Relaxed structures: amorphous Ga15Ge13Te72

A learned potential made each cell by melting and quenching, and DFT then relaxed it at 0 K.

A cell of the glass, with its volume free (Ga14Ge13Te70), relaxed in r2SCAN+rVV10:
97
Lattice="14.921 0 0 0 14.921 0 0 0 14.921" pbc="T T T"
Ga 12.344 7.481 0.123
Te 12.846 14.107 0.149
Te 0.484 2.357 0.349
Ge 4.311 7.517 0.29
Ga 9.371 4.694 0.55
Te 11.401 3.251 1.321
Te 9.972 13.09 1.321
Te 3.634 5.205 1.395
Ga 6.252 4.314 1.615
Ga 4.148 0.895 1.651
Te 1.284 12.908 1.762
Te 4.071 13.2 2.007
Ge 8.323 1.001 2.241
Te 5.175 8.985 2.21
Te 0.929 8.674 2.386
Te 8.097 5.938 2.454
Te 11.487 7.887 2.544
Te 7.414 13.372 2.532
Te 2.026 1.985 2.842
Te 5.925 2.178 3.164
Te 13.096 0.806 3.317
Te 14.63 4.949 3.552
Ga 13.773 7.38 3.641
Ga 0.627 14.778 3.599
Ge 0.978 10.986 3.671
Ga 3.196 8.582 3.865
Te 13.338 11.368 4.217
Ge 11.221 13.755 4.414
Te 8.923 11.498 4.624
Te 9.227 0.68 4.846
Te 3.656 6.25 5.094
Te 10.582 3.144 5.348
Te 3.049 10.771 5.297
Te 5.305 13.825 5.488
Ga 1.219 5.254 5.61
Te 13.213 2.292 5.725
Te 9.129 6.989 5.995
Te 13.738 8.525 5.997
Te 1.259 14.032 6
Te 7.534 4.627 6.251
Ge 7.066 12.172 6.421
Ge 14.046 12.61 6.447
Te 10.572 10.063 6.454
Te 5.871 9.829 6.618
Te 1.771 2.956 6.747
Te 5.886 1.27 6.882
Te 11.865 13.883 7.042
Te 0.002 6.568 7.524
Te 11.403 5.315 7.63
Te 4.381 6.439 7.89
Ge 8.827 8.794 8.004
Te 14.827 10.871 8.27
Ga 8.995 4.292 8.359
Te 8.034 12.828 8.742
Te 2.664 8.375 8.832
Ge 7.338 0.401 8.881
Te 12.838 3.087 8.895
Ge 4.621 10.15 8.979
Te 9.624 1.797 9.102
Te 0.623 3.731 9.138
Te 4.886 3.066 9.378
Te 3.939 12.58 9.493
Te 0.653 0.052 9.681
Te 10.89 8.168 9.736
Ga 1.345 12.431 9.789
Te 6.774 9.366 10.244
Te 11.657 10.833 10.193
Te 8.223 5.814 10.376
Te 12.752 14.187 10.625
Te 5.461 5.349 10.898
Te 5.991 1.057 11.034
Te 14.323 7.82 11.06
Ge 8.805 3.05 11.564
Te 10.136 13.493 11.763
Te 11.305 4.524 11.882
Te 2.309 4.978 12.13
Ge 13.412 10.041 12.076
Te 0.627 11.622 12.299
Te 1.022 0.812 12.491
Te 13.562 2.674 12.666
Ge 6.567 9.591 12.848
Ga 14.107 13.828 12.825
Ge 0.908 7.005 13.057
Te 9.416 0.88 13.272
Te 6.646 13.525 13.476
Te 10.278 6.456 13.637
Te 6.3 7.079 13.614
Te 8.968 9.812 13.746
Te 4.892 11.393 13.687
Te 2.567 8.903 13.824
Ga 8.972 12.355 13.943
Te 4.263 1.542 14.054
Ga 11.791 1.512 14.335
Te 7.358 3.536 14.257
Ga 2.683 3.589 14.347
Te 12.649 10.026 14.529
Te 14.429 5.942 14.916

A cell of the glass, with its volume free (Ga16Ge13Te74), relaxed in r2SCAN+rVV10:
103
Lattice="15.1214 0 0 0 15.1214 0 0 0 15.1214" pbc="T T T"
Te 0.429 9.761 0.017
Ga 3.405 6.825 0.052
Te 11.586 14.682 0.242
Ga 9.744 6.866 0.447
Te 3.504 12.61 0.367
Te 7.811 5.117 0.624
Te 5.202 8.617 0.66
Te 9.019 0.578 0.949
Te 13.001 2.675 0.858
Te 4.028 4.402 0.975
Te 0.944 7.215 1.016
Te 5.821 1.141 1.503
Ge 2.186 2.151 1.645
Te 13.207 10.851 1.634
Te 12.169 6.423 1.68
Te 9.063 9.133 1.747
Te 0.027 3.861 2.192
Ga 4.977 13.872 2.198
Te 0.302 14.784 2.22
Te 6.954 12.176 2.301
Ga 11.602 8.898 2.499
Te 2.361 10.821 2.496
Ge 8.594 14.074 2.98
Ge 8.334 4.808 3.126
Te 10.899 12.798 3.161
Ga 4.51 5.447 3.301
Te 5.404 7.917 3.347
Te 10.428 3.207 3.499
Ga 1.533 13.017 3.719
Ga 5.778 1.749 4.026
Ge 11.396 5.647 4.167
Ga 14.033 10.51 4.194
Te 13.683 2.08 4.343
Te 0.878 8.814 4.278
Te 9.098 6.974 4.394
Te 2.313 4.549 4.503
Te 3.881 13.83 4.642
Te 3.247 1.561 4.78
Te 6.371 4.204 4.751
Te 11.874 9.267 5.152
Ge 10.163 11.348 5.207
Te 7.694 0.246 5.269
Te 7.6 10.796 5.463
Te 14.749 12.691 5.548
Te 13.574 5.887 5.594
Ga 9.781 1.96 5.832
Te 11.836 0.306 5.904
Te 4.266 10.577 6.063
Te 4.083 7.804 6.335
Ga 13.632 2.006 6.92
Te 1.503 5.055 7.128
Te 0.35 8.842 7.075
Te 9.291 4.015 7.344
Te 10.849 12.556 7.393
Te 8.316 8.964 7.524
Ga 0.628 11.348 7.718
Te 6.494 1.97 7.97
Te 0.471 0.782 8.186
Ge 2.593 2.729 8.16
Ga 12.901 5.962 8.167
Te 3.154 11.725 8.302
Te 4.386 0.215 8.378
Te 5.157 4.96 8.815
Te 12.544 3.383 8.862
Ga 9.911 10.645 8.905
Te 10.697 6.93 9.136
Te 4.119 7.614 9.133
Te 6.413 13.357 9.278
Te 10.357 0.088 9.431
Te 14.931 6.801 9.588
Te 12.017 9.309 9.698
Ga 7.807 0.532 9.789
Te 6.506 9.514 9.815
Te 14.254 12.176 9.755
Ge 14.751 2.417 10.104
Te 8.975 3.574 10.316
Te 1.912 3.512 10.647
Te 8.422 11.527 10.89
Ge 6.571 4.505 11.018
Te 2.664 14.07 11.068
Ge 0.976 12.121 11.62
Ge 5.039 13.018 11.561
Ge 11.003 0.547 11.894
Ge 7.192 0.996 12.12
Ga 14.075 6.449 12.074
Te 1.935 9.67 12.067
Te 13.646 1.159 12.224
Te 4.833 10.496 12.228
Te 5.221 2.659 12.305
Te 11.793 5.184 12.372
Te 3.767 6.411 12.578
Te 6.558 6.594 12.635
Te 14.059 9.087 12.714
Te 9.291 2.301 13.127
Te 10.722 13.357 13.087
Te 10.196 7.914 13.233
Te 0.54 4.889 13.433
Te 6.456 14.025 13.513
Ga 13.451 3.561 13.601
Te 14.777 12.854 13.793
Te 1.983 1.414 14.084
Te 9.081 10.349 14.298
Ge 1.46 14.241 15.089

A cell of the glass, with its volume free (Ga14Ge13Te70), relaxed in r2SCAN+rVV10:
97
Lattice="15.0289 0 0 0 15.0289 0 0 0 15.0289" pbc="T T T"
Te 2.413 13.547 0.001
Te 3.294 1.931 0.389
Te 6.476 14.87 0.355
Te 9.954 2.678 0.779
Te 5.742 10.922 0.882
Te 10.735 6.425 1.023
Ge 8.801 13.822 1.048
Ge 10.81 9.2 1.11
Te 13.168 12.347 1.082
Te 7.206 7.228 1.688
Ge 3.644 12.174 1.896
Te 10.639 0.359 2.144
Te 14.807 3.462 2.062
Te 6.198 4.668 2.07
Te 2.775 8.159 2.171
Te 13.405 9.68 2.198
Ga 5.272 8.904 2.534
Te 8.292 11.847 2.703
Ga 8.454 3.306 2.789
Te 2.119 10.57 3.309
Te 7.07 1.244 3.63
Te 1.348 1.711 3.597
Te 13.803 6.75 3.64
Ga 11.204 6.498 3.676
Te 4.434 13.751 3.77
Te 14.951 14.387 3.774
Te 2.887 4.811 4.214
Ga 11.984 10.478 4.337
Te 10.585 12.681 4.292
Te 10.027 8.692 4.595
Te 9.542 4.744 4.749
Ge 12.572 0.143 4.754
Te 5.609 5.109 4.958
Te 5.918 9.523 4.986
Te 13.258 2.737 5.43
Ge 4.93 11.871 5.533
Ga 5.979 2.4 5.663
Ga 14.192 7.91 5.949
Te 13.626 10.422 6.344
Te 9.727 0.989 6.351
Te 3.704 1.43 6.595
Ge 2.737 3.833 6.646
Te 7.154 12.81 6.589
Te 1.629 7.817 6.743
Ge 10.979 3.415 6.882
Te 2.825 11.855 7.019
Ga 10.405 8.245 7.205
Te 12.876 13.961 7.346
Te 12.465 6.458 7.435
Te 7.651 2.393 7.728
Ge 14.363 2.266 7.781
Te 4.385 5.597 7.8
Te 8.215 6.991 7.849
Te 0.77 4.348 8.237
Te 0.291 14.906 8.174
Te 11.091 10.374 8.534
Ga 11.139 0.544 8.597
Te 6.167 14.126 8.766
Ga 0.669 8.24 9.118
Ga 4.092 12.523 9.162
Te 5.278 3.455 9.4
Te 12.485 2.611 9.51
Te 13.49 7.076 9.905
Te 0.688 10.682 10.133
Ge 8.42 7.91 10.232
Te 8.837 10.477 10.237
Te 5.148 10.382 10.285
Te 9.383 14.938 10.394
Te 9.388 4.074 10.598
Te 2.531 7.051 10.694
Te 2.565 13.768 10.891
Ga 6.881 4.573 11.211
Ge 2.83 9.668 11.214
Te 2.734 3.294 11.259
Te 10.253 6.466 11.618
Te 12.967 12.741 11.583
Te 4.64 0.398 11.696
Te 6.332 7.123 11.7
Ge 11.183 14.515 12.186
Te 0.335 3.911 12.709
Te 6.477 13.682 12.828
Ga 1.557 6.254 13.086
Te 12.262 1.569 13.302
Te 6.619 3.05 13.276
Te 11.524 9.168 13.504
Ge 4.091 3.529 13.55
Ge 8.272 6.649 13.734
Te 9.657 12.856 13.699
Te 8.703 9.331 13.826
Te 2.72 9.496 13.806
Ga 12.074 11.764 13.83
Te 14.489 0.188 14.262
Te 14.872 7.795 14.29
Te 3.808 5.982 14.39
Te 0.761 11.389 14.574
Te 13.034 5.558 14.654
Ga 0.76 2.399 14.937

A cell of the glass, with its volume free (Ga16Ge13Te74), relaxed in r2SCAN+rVV10:
103
Lattice="15.1195 0 0 0 15.1195 0 0 0 15.1195" pbc="T T T"
Ga 14.169 0.298 0.021
Te 1.64 12.342 0.5
Te 4.175 7.217 0.804
Te 12.346 13.648 0.846
Ge 2.498 1.875 0.944
Ge 8.334 3.98 0.919
Te 9.57 1.641 1.315
Ge 1.364 8.385 1.479
Te 6.814 10.14 1.498
Ga 14.372 12.022 1.654
Te 0.088 4.749 1.841
Te 13.818 9.507 2.025
Te 6.923 15.056 2.01
Te 0.614 0.508 2.11
Te 4.466 13.75 2.627
Te 7.436 5.626 2.739
Te 11.549 6.238 2.749
Ga 4.804 8.89 2.755
Te 3.991 2.847 2.88
Te 2.616 10.287 3.103
Te 8.691 12.053 3.078
Te 9.978 9.553 3.288
Te 12.476 2.233 3.445
Ge 1.913 4.2 3.652
Ga 9.606 5.146 4.106
Te 14.882 12.807 4.075
Te 9.893 2.523 4.405
Te 10.718 13.648 4.445
Te 2.313 6.665 4.567
Te 13.504 6.253 4.77
Te 6.312 8.11 4.768
Ga 4.986 14.163 5.108
Ge 13.555 3.678 5.277
Ga 12.673 12.075 5.255
Te 7.081 0.506 5.48
Te 0.825 2.678 5.466
Te 11.38 9.737 5.72
Ga 4.54 6.67 5.99
Te 5.271 4.135 6.287
Te 4.639 11.766 6.316
Te 2.988 0.207 6.394
Te 0.522 10.014 6.417
Te 9.217 6.171 6.507
Te 9.518 13.462 7.112
Te 0.715 5.83 7.171
Te 13.432 13.41 7.444
Te 12.307 3.11 7.554
Ga 7.476 4.523 7.64
Ga 9.933 10.94 7.652
Ge 0.651 12.133 7.905
Ge 6.449 0.7 7.973
Ge 2.954 13.203 8.04
Ga 1.32 8.205 8.096
Te 11.693 5.669 8.201
Te 3.94 7.996 8.313
Ge 4.166 1.833 8.459
Ga 6.143 11.615 8.457
Te 7.851 9.65 8.56
Te 8.382 2.343 8.851
Te 0.337 0.809 9.159
Te 11.83 9.859 9.161
Ge 4.17 5.392 9.294
Te 7.401 13.715 9.375
Te 14.373 5.522 9.648
Te 6.788 6.172 9.589
Ga 12.954 12.114 9.759
Te 4.084 11.116 10.104
Te 2.903 15.1 10.342
Te 15.004 8.229 10.407
Te 0.32 11.607 10.454
Te 5.975 2.348 10.981
Te 10.419 7.175 10.989
Te 11.793 14.098 11.161
Ge 14.131 0.389 11.371
Te 8.467 10.953 11.451
Te 9.648 4.551 11.944
Te 3.342 2.916 12.044
Te 13.598 2.864 11.96
Ge 6.736 4.874 12.009
Te 4.416 13.094 11.975
Te 3.934 5.719 12.061
Te 5.27 8.624 12.056
Ge 9.205 8.746 12.727
Te 13.049 10.727 12.876
Te 7.647 14.943 12.853
Te 0.833 6.829 12.955
Te 0.408 14.331 13.216
Ga 11.602 12.749 13.546
Te 10.08 1.32 13.623
Te 7.157 7.302 13.671
Te 13.418 6.585 13.992
Te 8.927 12.479 13.951
Te 1.428 9.884 14.155
Ga 4.021 9.288 14.318
Te 3.723 0.186 14.458
Te 9.975 5.456 14.546
Te 12.766 2.506 14.567
Te 6.172 3.564 14.641
Te 1.484 3.895 14.685
Ga 6.185 0.9 14.829
Ga 12.769 9.023 14.788
Te 5.203 11.596 14.915
Te 10.168 9.304 15.115

A cell of the glass, with its volume free (Ga14Ge13Te70), relaxed in r2SCAN+rVV10:
97
Lattice="14.9099 0 0 0 14.9099 0 0 0 14.9099" pbc="T T T"
Ga 7.645 2.443 0.077
Te 4.781 0.061 0.356
Te 1.281 13.334 0.398
Te 0.069 5.766 0.552
Te 4.518 10.713 0.559
Te 10.136 11.381 0.568
Te 7.72 14.681 0.551
Te 12.908 11.862 0.779
Te 9.211 4.264 1.273
Te 11.271 0.498 1.353
Te 5.348 2.708 1.379
Ga 11.638 3.083 1.434
Te 3.466 6.491 1.45
Te 0.343 2.239 1.754
Te 0.988 9.613 1.999
Ge 5.976 5.522 2.071
Te 7.383 7.893 2.207
Ga 4.855 8.709 2.182
Ge 0.954 14.707 2.584
Ga 14.017 5.863 2.98
Te 12.252 7.813 3.081
Ge 13.701 10.462 3.331
Ga 10.042 0.104 3.617
Te 12.924 3.569 3.638
Ge 2.974 4.797 3.651
Te 3.245 0.302 3.766
Te 7.476 0.435 3.972
Te 10.593 12.328 4.042
Te 8.123 11.116 4.192
Te 14.305 13.4 4.199
Ga 1.618 8.689 4.326
Te 3.634 11.928 4.449
Te 5.334 5.482 4.684
Te 4.239 9.121 4.749
Ge 2.245 2.475 4.896
Te 1.006 6.168 4.885
Te 8.819 6.431 5.54
Ga 11.407 7.378 5.49
Ga 7.199 13.203 5.503
Te 11.21 0.951 5.827
Ga 1.224 12.228 5.764
Te 9.028 3.764 6.182
Te 0.268 9.841 6.217
Te 14.859 2.341 6.42
Ge 11.009 13.379 6.507
Te 3.972 2.861 6.843
Te 4.946 13.044 6.826
Te 10.909 9.541 6.864
Te 12.687 5.89 7.195
Te 6.774 9.641 7.614
Te 8.722 13.045 7.724
Te 1.776 13.896 7.725
Ge 8.01 0.776 7.834
Te 3.858 6.738 7.927
Ga 7.766 7.267 7.901
Te 12.742 12.077 7.943
Ga 1.731 3.022 8.184
Te 13.07 1.361 8.727
Ge 11.661 7.791 8.651
Te 6.143 5.427 8.826
Ge 14.37 13.891 8.866
Te 0.987 5.514 9.149
Te 9.477 4.048 9.156
Te 5.811 14.88 9.293
Te 2.005 10.288 9.575
Te 9.799 1.306 9.801
Te 9.478 7.165 9.9
Ge 3.803 8.446 9.903
Te 6.12 9.611 10.268
Te 1.784 1.619 10.431
Te 13.321 8.281 10.589
Te 13.68 4.865 10.813
Ge 14.208 2.299 10.91
Ge 6.521 12.756 10.9
Te 9.784 10.61 11.15
Te 2.913 4.742 11.18
Te 14.583 12.765 11.258
Te 12.039 13.808 11.726
Te 4.89 2.075 12.204
Te 10.496 3.971 12.18
Te 3.28 7.321 12.212
Te 2.713 10.857 12.203
Te 4.143 13.232 12.16
Te 7.583 2.804 12.343
Ga 11.633 9.248 12.353
Te 8.313 14.277 12.663
Te 13.104 1.213 13.045
Ga 10.018 12.324 13.053
Te 6.894 6.261 13.17
Te 13.747 10.18 13.646
Ge 9.328 5.618 13.777
Te 3.701 3.823 14.007
Te 6.888 10.708 13.988
Te 12.961 4.211 14.307
Te 1.986 1.072 14.486
Te 10.45 7.907 14.452
Ga 7.766 8.322 14.517

A cell of the glass, with its volume free (Ga16Ge13Te74), relaxed in r2SCAN+rVV10:
103
Lattice="15.1805 0 0 0 15.1805 0 0 0 15.1805" pbc="T T T"
Te 1.535 1.509 0.427
Te 13.662 13.743 0.471
Ga 12.667 0.993 0.564
Te 2.266 12.188 0.605
Te 9.998 1.092 0.705
Te 10.804 5.162 0.718
Te 5.313 0.058 1.181
Ga 0.282 3.763 1.179
Te 14.223 9.729 1.236
Te 2.364 7.125 1.395
Ga 14.774 7.2 1.428
Te 4.733 10.788 1.865
Ge 3.642 1.935 2.045
Ga 11.72 9.612 2.118
Te 5.033 4.168 2.374
Te 13.506 2.525 2.597
Te 10.711 11.957 2.657
Ga 0.388 0.841 2.817
Te 7.483 6.237 2.879
Ga 2.931 9.102 3.109
Te 1.611 4.995 3.217
Te 7.329 10.347 3.184
Te 14.967 13.51 3.157
Te 7.409 14.655 3.371
Te 3.731 12.787 3.67
Te 14.268 6.312 3.861
Te 0.675 10.095 4.02
Te 11.447 7.903 4.155
Ga 12.523 12.985 4.166
Te 2.428 1.477 4.315
Ge 6.743 8.205 4.408
Te 11.461 0.24 4.489
Te 9.711 3.474 4.736
Te 6.056 1.441 5.02
Te 4.183 7.977 5.146
Ge 7.723 5.131 5.23
Te 9.193 14.427 5.711
Te 5.395 12.312 5.822
Te 5.369 4.228 6.093
Ge 11.295 9.601 6.205
Ga 8.345 1.756 6.288
Te 14.853 14.918 6.347
Te 12.986 11.613 6.372
Te 2.237 13.704 6.479
Te 12.205 4.335 6.582
Te 8.084 7.371 6.557
Ga 4.14 10.199 6.674
Te 1.456 4.215 6.767
Te 1.522 10.768 6.78
Te 8.945 10.547 7.102
Te 12.117 1.501 7.384
Te 1.006 7.909 7.787
Te 14.496 4.912 8.408
Te 11.94 8.284 8.447
Ge 0.498 0.852 8.523
Ga 6.016 3.608 8.6
Ge 10.294 5.829 8.579
Te 7.586 13.089 8.634
Ga 2.186 2.607 8.693
Te 8.488 2.814 8.668
Te 4.53 1.395 8.804
Te 5.085 9.314 8.945
Te 12.242 13.844 9.034
Ga 9.644 9.339 9.402
Te 13.662 2.155 9.702
Te 1.452 14.019 9.844
Ga 9.827 13.451 9.963
Ge 1.178 9.041 10.08
Te 3.174 10.867 10.162
Te 5.169 5.401 10.288
Te 8.263 7.191 10.294
Te 14.226 10.478 10.636
Te 11.877 5.108 10.721
Te 1.414 3.419 11.043
Te 6.179 13.371 10.993
Te 9.955 11.133 11.372
Te 9.442 0.338 11.585
Te 5.146 1.395 11.676
Ge 3.888 3.683 11.725
Ge 12.406 15.151 11.67
Te 1.872 7.237 11.813
Te 12.34 7.429 12.163
Te 0.084 14.531 12.229
Te 8.616 3.684 12.47
Ge 7.556 11.671 12.464
Te 6.29 9.424 12.687
Ge 8.62 6.279 12.83
Ga 3.935 10.578 12.766
Te 0.276 11.744 12.763
Te 12.92 2.262 13.408
Te 11.932 13.169 13.461
Te 3.827 13.007 13.648
Te 2.04 9.101 13.873
Ga 9.69 14.445 13.979
Te 3.271 4.548 14.055
Ge 10.619 7.005 14.094
Ga 10.524 3.174 14.236
Te 6.579 1.868 14.42
Te 6.55 6.765 14.394
Te 14.629 5.457 14.631
Te 7.889 12.753 14.791
Ge 5.662 4.326 15.022
Te 10.17 9.29 15.172
